Relaxed structures from a DFT study of the aqueous equilibrium [FeF3(H2O)3] ⇌ [FeF3(OH)(H2O)2]⁻ + H⁺

They can include metastable forms and fragments. Learned potentials proposed many of the starting structures.

A dissolved species (3 F, 1 Fe, 6 H and 3 O atoms, sextet), relaxed in B3LYP-D4 in a continuum of water:
13
pbc="F F F"
Fe 0.376 0.733 0.576
F -0.596 1.266 2.082
F 2.047 0.457 1.368
F 0.679 2.408 -0.198
O -0.236 -1.295 1.098
O 1.224 -0.262 -1.168
O -1.446 0.681 -0.621
H -1.805 -0.2 -0.82
H -1.11 -1.361 1.516
H 1.898 -0.93 -0.962
H -1.387 1.141 -1.475
H -0.24 -1.942 0.373
H 0.595 -0.696 -1.769

A dissolved species (3 F, 1 Fe, 4 H and 2 O atoms, sextet), relaxed in B3LYP-D4 in a continuum of water:
10
pbc="F F F"
Fe -0.069 -0.026 0.04
F 1.392 0.621 -0.868
F 0.067 -1.731 0.712
F -1.523 1.089 0.187
O -0.957 -0.855 -1.705
O 0.594 0.699 1.927
H -1.195 -0.217 -2.4
H 1.417 0.306 2.264
H 0.712 1.662 1.991
H -0.438 -1.549 -2.148

A dissolved species (3 F, 1 Fe, 6 H and 3 O atoms, sextet), relaxed in B3LYP-D4 in a continuum of water:
13
pbc="F F F"
Fe -0.099 0.08 0.637
F -1.506 1.176 0.04
F 1.409 -1.033 0.795
F -0.505 0.159 2.46
O 0.387 -0.015 -1.515
O -1.338 -1.643 0.346
O 1.176 1.797 0.726
H -0.874 -2.43 0.013
H 0.816 -0.841 -1.793
H 2.104 1.624 0.491
H -0.379 0.094 -2.102
H -2.088 -1.505 -0.258
H 0.896 2.539 0.163

A dissolved species (3 F, 1 Fe, 4 H and 2 O atoms, sextet), relaxed in B3LYP-D4 in a continuum of water:
10
pbc="F F F"
Fe 0.022 0.017 -0.019
F 1.316 0.913 -0.967
F 0.311 -1.669 0.652
F -1.618 0.777 0.309
O -0.723 -0.733 -1.867
O 0.868 0.832 1.759
H -0.061 -1.178 -2.425
H 0.945 1.801 1.77
H 0.408 0.595 2.583
H -1.468 -1.354 -1.796

A dissolved species (3 F, 1 Fe, 4 H and 2 O atoms, sextet), relaxed in B3LYP-D4 in a continuum of water:
10
pbc="F F F"
Fe -0.001 -0.064 0.016
F 1.334 0.791 -0.916
F 0.344 -1.763 0.619
F -1.653 0.639 0.418
O -0.78 -0.782 -1.831
O 0.747 0.869 1.777
H -1.711 -0.558 -2.005
H 0.306 0.619 2.607
H 1.7 0.758 1.937
H -0.286 -0.509 -2.623

A dissolved species (3 F, 1 Fe, 6 H and 3 O atoms, sextet), relaxed in B3LYP-D4 in a continuum of water:
13
pbc="F F F"
Fe -0.535 0.832 -0.19
F -1.719 0.79 -1.638
F 0.382 2.413 -0.584
F -1.69 1.477 1.132
O 1.003 -0.166 -1.376
O 0.835 0.392 1.447
O -1.192 -1.214 0.178
H 1.136 -1.11 -1.192
H 1.885 0.239 -1.327
H 0.406 0.122 2.276
H 1.507 -0.286 1.266
H -0.56 -1.794 0.635
H -1.458 -1.695 -0.624

A dissolved species (3 F, 1 Fe, 6 H and 3 O atoms, sextet), relaxed in B3LYP-D4 in a continuum of water:
13
pbc="F F F"
Fe 0.043 0.393 -0.507
F 0.346 1.565 -1.932
F -0.306 1.7 0.801
F 0.31 -1.207 -1.458
O -0.325 -0.994 1.169
O -2.055 0.289 -0.915
O 2.111 0.407 0.053
H -0.106 -0.637 2.046
H 0.149 -1.839 1.101
H -2.62 0.621 -0.196
H -2.39 -0.6 -1.124
H 2.554 -0.458 0.02
H 2.288 0.76 0.941

A dissolved species with 12 outer waters (3 F, 1 Fe, 30 H and 15 O atoms, sextet), relaxed in B3LYP-D4 in a continuum of water:
49
pbc="F F F"
Fe -0.723 0.382 1.065
F -2.18 0.183 2.284
F 0.625 0.096 2.407
F -0.59 2.282 1.238
O -0.767 -1.714 0.753
O 0.796 0.381 -0.451
O -2.096 0.655 -0.452
H -2.825 -0.002 -0.594
H -1.152 -2.014 -0.109
H 1.651 -0.058 -0.193
H -1.846 1.024 -1.351
H 0.114 -2.17 0.816
H 0.523 -0.058 -1.301
O 3.128 -0.776 0.279
H 3.332 -0.191 1.062
H 3.882 -0.712 -0.325
O 0.008 -0.81 -2.738
H -0.647 -1.492 -2.453
H 0.665 -1.269 -3.282
O -0.082 3.882 -2.705
H 0.557 4.032 -3.418
H 0.466 3.695 -1.904
O -4.162 -1.547 1.911
H -3.866 -2.422 2.201
H -3.409 -0.939 2.111
O -1.837 -2.49 -1.634
H -2.745 -2.14 -1.463
H -1.933 -3.439 -1.807
O -1.491 1.519 -2.875
H -0.865 0.789 -3.061
H -0.953 2.349 -2.865
O 1.633 -2.949 0.94
H 2.282 -2.263 0.648
H 1.775 -3.72 0.371
O 3.42 3.379 1.298
H 4.235 3.497 0.787
H 2.697 3.345 0.624
O 1.285 3.128 -0.438
H 0.563 3.072 0.231
H 1.358 2.18 -0.678
O -4.039 -1.211 -0.754
H -4.199 -1.406 0.21
H -4.894 -0.972 -1.141
O 3.23 0.842 2.404
H 2.264 0.687 2.498
H 3.313 1.756 2.042
O 1.175 -2.268 3.657
H 1.396 -2.74 2.831
H 0.927 -1.381 3.322

A dissolved species (3 F, 1 Fe, 1 H and 1 O atoms, charge -1, sextet), relaxed in B3LYP-D4 in a continuum of water:
6
pbc="F F F"
Fe -0.297 0.229 -0.108
F -0.91 -0.705 -1.588
F -1.742 0.764 0.915
F 0.574 1.74 -0.737
O 0.794 -0.817 0.963
H 1.581 -1.212 0.555

A dissolved species (3 F, 1 Fe, 1 H and 1 O atoms, charge -1, sextet), relaxed in B3LYP-D4 in a continuum of water:
6
pbc="F F F"
Fe -0.045 0.386 0.018
F -1.851 0.407 0.423
F 0.114 0.947 -1.744
F 0.845 1.599 1.095
O 0.706 -1.286 0.284
H 0.231 -2.053 -0.076

A dissolved species (3 F, 1 Fe, 3 H and 2 O atoms, charge -1, sextet), relaxed in B3LYP-D4 in a continuum of water:
9
pbc="F F F"
Fe -0.18 0.709 0.484
F 1.092 0.263 1.79
F -0.383 2.512 1.021
F -1.984 0.235 0.705
O 0.438 1.083 -1.254
O 0.005 -1.517 0.009
H 0.642 0.303 -1.792
H 0.909 -1.791 -0.217
H -0.539 -1.797 -0.746

A dissolved species (3 F, 1 Fe, 5 H and 3 O atoms, charge -1, sextet), relaxed in B3LYP-D4 in a continuum of water:
12
pbc="F F F"
Fe -0.633 -0.47 0.024
F -2.449 -0.286 0.583
F -0.803 0.598 -1.56
F 0.054 -1.089 1.701
O -0.693 -2.19 -0.803
O 1.595 -0.261 -0.414
O -0.295 1.618 0.954
H -0.979 -2.163 -1.728
H 1.825 0.605 -0.787
H 2.075 -0.311 0.428
H -0.265 2.247 0.214
H 0.569 1.701 1.388

A dissolved species (3 F, 1 Fe, 3 H and 2 O atoms, charge -1, sextet), relaxed in B3LYP-D4 in a continuum of water:
9
pbc="F F F"
Fe 0.706 -0.201 0.367
F 1.44 1.282 -0.523
F 0.581 -1.846 -0.535
F 2.243 -0.632 1.379
O -0.436 0.107 1.826
O -1.093 0.305 -0.97
H -1.332 0.383 1.577
H -0.847 1.043 -1.551
H -1.262 -0.441 -1.569

A dissolved species (3 F, 1 Fe, 1 H and 1 O atoms, charge -1, sextet), relaxed in B3LYP-D4 in a continuum of water:
6
pbc="F F F"
Fe 0.178 -0.116 -0.327
F -0.561 -1.022 -1.761
F 1.693 -1.036 0.224
F 0.73 1.564 -0.875
O -1.094 -0.019 1.016
H -0.946 0.629 1.723

A dissolved species (3 F, 1 Fe, 3 H and 2 O atoms, charge -1, sextet), relaxed in B3LYP-D4 in a continuum of water:
9
pbc="F F F"
Fe -0.161 -0.035 -0.695
F -1.808 0.864 -0.609
F 0.144 0.308 -2.532
F -0.095 -1.906 -0.84
O -0.653 -0.528 1.463
O 1.356 0.846 -0.006
H 1.909 1.257 -0.688
H 0.036 -1.068 1.884
H -0.729 0.262 2.023

A dissolved species (3 F, 1 Fe, 5 H and 3 O atoms, charge -1, sextet), relaxed in B3LYP-D4 in a continuum of water:
12
pbc="F F F"
Fe -0.604 -0.229 -0.535
F -1.14 1.57 -0.102
F 0.326 -1.893 -0.254
F -2.351 -0.965 -0.647
O -0.337 -0.032 -2.418
O -0.711 -0.385 1.754
O 1.454 0.628 -0.147
H 0.518 0.356 -2.654
H 1.996 0.011 0.372
H -0.541 0.476 2.168
H 1.395 1.434 0.391
H -0.004 -0.97 2.072

A dissolved species (3 F, 1 Fe, 3 H and 2 O atoms, charge -1, sextet), relaxed in B3LYP-D4 in a continuum of water:
9
pbc="F F F"
Fe 0.721 -0.248 0.359
F 1.562 1.129 -0.6
F 0.635 -1.919 -0.492
F 2.197 -0.658 1.47
O -0.447 0.216 1.758
O -1.081 0.149 -1.003
H -1.366 0.374 1.495
H -1.311 1.09 -1.071
H -0.91 -0.133 -1.916

A dissolved species with 12 outer waters (3 F, 1 Fe, 25 H and 13 O atoms, charge -1, sextet), relaxed in B3LYP-D4 in a continuum of water:
42
pbc="F F F"
Fe -1.397 -0.517 -1.561
F -1.669 -1.598 -3.044
F -2.985 0.385 -1.202
F -0.117 0.75 -2.004
O -0.821 -1.496 -0.113
H -1.057 -2.463 -0.076
O -2.453 3.245 4.56
H -2.028 4.09 4.769
H -2.02 2.949 3.722
O -0.062 3.375 -1.265
H 0.004 2.452 -1.588
H 0.447 3.375 -0.423
O 1.143 3.176 1.262
H 0.272 2.987 1.706
H 1.501 3.963 1.699
O 2.25 0.708 1.71
H 1.976 1.646 1.556
H 2.948 0.738 2.381
O -1.261 2.385 2.24
H -1.807 2.532 1.426
H -1.035 1.419 2.243
O 1.958 -1.405 -0.1
H 2.14 -0.641 0.488
H 0.975 -1.476 -0.105
O -0.374 -0.198 2.268
H 0.575 0.033 2.168
H -0.591 -0.684 1.436
O 0.876 -4.726 -1.61
H 1.648 -4.446 -1.095
H 0.823 -4.074 -2.359
O 0.695 -2.913 -3.634
H 1.378 -2.25 -3.365
H -0.16 -2.459 -3.495
O 2.588 -1.125 -2.721
H 3.485 -1.47 -2.844
H 2.416 -1.19 -1.744
O -1.348 -4.146 -0.146
H -0.536 -4.427 -0.643
H -1.278 -4.574 0.721
O -2.569 2.895 -0.125
H -2.799 2.025 -0.51
H -1.733 3.149 -0.585

A dissolved species with 12 outer waters (3 F, 1 Fe, 25 H and 13 O atoms, charge -1, sextet), relaxed in B3LYP-D4 in a continuum of water:
42
pbc="F F F"
Fe -0.034 1.499 -0.366
F -1.039 0.93 -1.836
F -1.137 2.561 0.673
F 1.355 2.534 -1.013
O 0.637 0.072 0.603
H 1.554 -0.211 0.342
O 2.456 1.576 -3.371
H 2.173 1.969 -2.522
H 2.492 0.61 -3.187
O -3.098 0.062 3.252
H -2.417 0.778 3.341
H -2.792 -0.649 3.835
O -0.805 -2.153 0.163
H -0.236 -1.379 0.42
H -0.536 -2.887 0.735
O 3.628 1.528 1.693
H 3.534 0.859 0.987
H 2.864 1.352 2.279
O 1.222 0.823 3.141
H 1.363 0.045 3.701
H 0.952 0.465 2.255
O -3.2 -0.789 0.62
H -3.147 -0.491 1.56
H -2.387 -1.323 0.477
O -0.25 -1.653 -2.518
H -0.595 -0.742 -2.438
H -0.418 -2.027 -1.624
O -5.424 -2.311 0.155
H -4.612 -1.778 0.354
H -5.461 -2.974 0.861
O 2.393 -1.125 -2.716
H 2.832 -1.79 -3.268
H 1.432 -1.386 -2.675
O 3.153 -0.635 -0.161
H 3.467 -1.457 0.246
H 2.966 -0.862 -1.108
O -1.258 2.084 3.367
H -0.376 1.653 3.44
H -1.286 2.365 2.429
O -0.156 1.704 -4.403
H -0.603 1.472 -3.568
H 0.796 1.681 -4.153

A dissolved species with 12 outer waters (3 F, 1 Fe, 29 H and 15 O atoms, charge -1, sextet), relaxed in B3LYP-D4 in a continuum of water:
48
pbc="F F F"
Fe -0.635 -0.13 -0.641
F -2.573 -0.1 -0.962
F -0.307 0.765 -2.323
F -0.954 -0.7 1.215
O -0.372 -1.926 -1.328
O 1.436 -0.052 -0.232
O -0.759 1.866 0.203
H -1.212 -2.363 -1.567
H 1.971 0.648 -0.691
H 1.725 -0.052 0.715
H -0.311 2.506 -0.397
H -0.293 1.95 1.085
O -1.557 1.809 4.35
H -2.022 2.649 4.48
H -2.154 1.269 3.766
O 2.137 -0.154 2.398
H 1.722 -1.046 2.547
H 3.072 -0.238 2.64
O 2.898 1.77 -1.588
H 3.812 1.884 -1.29
H 2.947 1.268 -2.446
O 2.766 0.328 -3.862
H 2.277 -0.513 -3.662
H 3.608 0.046 -4.249
O 1.369 -1.965 -3.365
H 0.712 -1.943 -2.612
H 1.946 -2.718 -3.169
O 0.51 2.113 2.543
H -0.182 2.008 3.24
H 1.088 1.323 2.613
O 0.667 -2.415 2.444
H -0.032 -1.833 2.066
H 0.977 -2.914 1.651
O 0.517 3.239 -1.872
H 0.16 2.402 -2.253
H 1.453 2.997 -1.713
O -2.984 0.208 2.691
H -2.237 -0.166 2.167
H -3.512 0.691 2.015
O 1.285 -3.573 -0.005
H 0.671 -2.967 -0.508
H 2.174 -3.317 -0.292
O -4.251 1.379 0.489
H -4 2.309 0.384
H -3.634 0.883 -0.101
O -3.2 -2.539 -1.885
H -3.122 -1.627 -1.524
H -3.596 -3.057 -1.168

A dissolved species with 12 outer waters (3 F, 1 Fe, 29 H and 15 O atoms, charge -1, sextet), relaxed in B3LYP-D4 in a continuum of water:
48
pbc="F F F"
Fe -0.873 0.73 0.132
F -2.697 1.379 0.052
F -0.421 1.562 -1.57
F -1.058 0.064 1.975
O -1.202 -1.003 -0.625
O 1.215 0.297 0.427
O -0.419 2.654 1.055
H -1.36 -1.056 -1.592
H 1.757 -0.061 -0.32
H 1.743 0.973 0.904
H -0.548 3.436 0.457
H 0.492 2.719 1.42
O 0.671 0.806 3.946
H -0.005 0.575 3.269
H 1.157 -0.038 4.092
O 2.053 2.239 2.152
H 1.673 1.767 2.943
H 2.797 2.775 2.461
O -0.277 -4.034 -2.685
H 0.161 -3.687 -1.868
H 0.449 -4.34 -3.249
O 0.737 -2.804 -0.435
H 0.016 -2.11 -0.499
H 1.525 -2.331 -0.766
O 1.912 -1.689 4.135
H 2.784 -1.665 3.714
H 1.298 -2.038 3.437
O 0.816 0.221 -3.417
H 0.361 0.815 -2.76
H 1.098 0.788 -4.15
O 0.035 -2.417 2.298
H -0.374 -1.53 2.172
H 0.412 -2.632 1.418
O 2.512 -0.91 -1.626
H 3.448 -0.715 -1.777
H 2.018 -0.516 -2.389
O -1.351 -1.548 -3.429
H -0.974 -2.44 -3.258
H -0.571 -0.972 -3.581
O -2.607 -2.864 0.773
H -2.16 -2.167 0.226
H -1.955 -3.031 1.473
O -0.936 4.737 -0.607
H -1.133 5.551 -0.119
H -1.816 4.402 -0.919
O -3.244 3.51 -1.391
H -4.061 3.903 -1.048
H -3.099 2.693 -0.848
